Relaxed point defects in WMo3Cu8Te16 (P-4m2)

Each is one defect in a periodic cell, named by the atoms that it adds and removes. Nearby atoms may have rearranged, and its site needn't be the most stable one. Unless it was free, the lattice is the bulk crystal's, which may come from another functional.

One Cu vacancy (Cu23Mo9Te48W3), relaxed in r2SCAN+rVV10:
83
Lattice="8.0983 8.0983 0 -8.0983 0 -11.7942 8.0983 16.1967 23.5884" pbc="T T T"
Te -4.041 2.046 -7.47
Te 0.009 6.084 -7.47
Mo -4.041 0.01 -5.904
Cu -2.022 2.032 -5.894
Mo 0.01 4.057 -5.89
Cu -2.022 6.069 -5.904
Cu 2.027 10.124 -5.908
Te -2.023 4.052 -4.322
Te -2.015 8.094 -4.336
Te 2.022 8.103 -4.336
Te 2.037 12.147 -4.338
Te -4.048 6.081 -1.567
Te 0.007 6.068 -1.572
Te 4.056 6.101 -1.578
Te -0.001 10.128 -1.583
Te 4.046 10.116 -1.567
Te 0.06 2.027 -1.497
Mo 4.062 4.062 0
Cu -2.019 6.072 -0.001
Cu 2.039 6.076 0.004
Cu 6.077 6.077 0
W 0.003 8.099 -0.001
W 8.086 8.086 0
Cu -2.023 10.122 -0.003
Cu 2.018 10.127 -0.001
Cu 6.079 10.11 -0.007
Mo 4.049 12.145 0.001
Te 2.025 4.003 1.494
Te -2.03 8.097 1.576
Te 2.03 8.104 1.576
Te 6.051 8.095 1.588
Te 2.017 12.149 1.573
Te 6.084 12.141 1.561
Te 0 6.073 4.32
Te 4.048 6.058 4.323
Te -0.005 10.112 4.333
Te 4.048 10.13 4.329
Te 8.098 10.113 4.323
Te 4.048 14.158 4.334
Cu 2.024 6.071 5.889
Mo 4.048 8.092 5.892
Cu 2.023 10.122 5.897
Cu 6.075 10.12 5.894
Mo -0.007 12.146 5.902
Mo 8.097 12.143 5.894
Cu 2.022 14.173 5.9
Cu 6.078 14.176 5.897
Mo 4.045 16.195 5.9
Cu 6.071 18.22 5.905
Te 2.014 8.093 7.461
Te 2.032 12.146 7.465
Te 6.06 12.146 7.46
Te 2.014 16.196 7.472
Te 6.073 16.197 7.474
Te 6.058 20.245 7.471
Te 4.05 10.115 10.222
Te -0.003 14.149 10.206
Te 4.043 14.182 10.233
Te 8.097 14.167 10.218
Te 8.104 18.227 10.218
Te 4.003 18.222 10.3
Mo 4.047 12.147 11.794
Cu 2.012 14.177 11.801
Cu 6.072 14.177 11.795
Cu 10.122 14.174 11.797
W 8.099 16.199 11.795
Cu 6.076 18.235 11.791
Cu 10.127 18.215 11.795
Te 2.027 16.257 13.291
Te 6.081 12.148 13.361
Te 6.068 16.204 13.367
Te 10.128 16.195 13.378
Te 10.116 20.243 13.361
Te 6.101 20.253 13.372
Te 4.052 14.174 16.116
Te 8.094 14.182 16.13
Te 8.103 18.219 16.131
Te 12.147 18.234 16.132
Cu 6.069 14.174 17.699
Cu 10.124 18.224 17.703
Cu 10.13 22.273 17.688
Te 6.084 16.205 19.264
Te 10.145 20.254 19.264
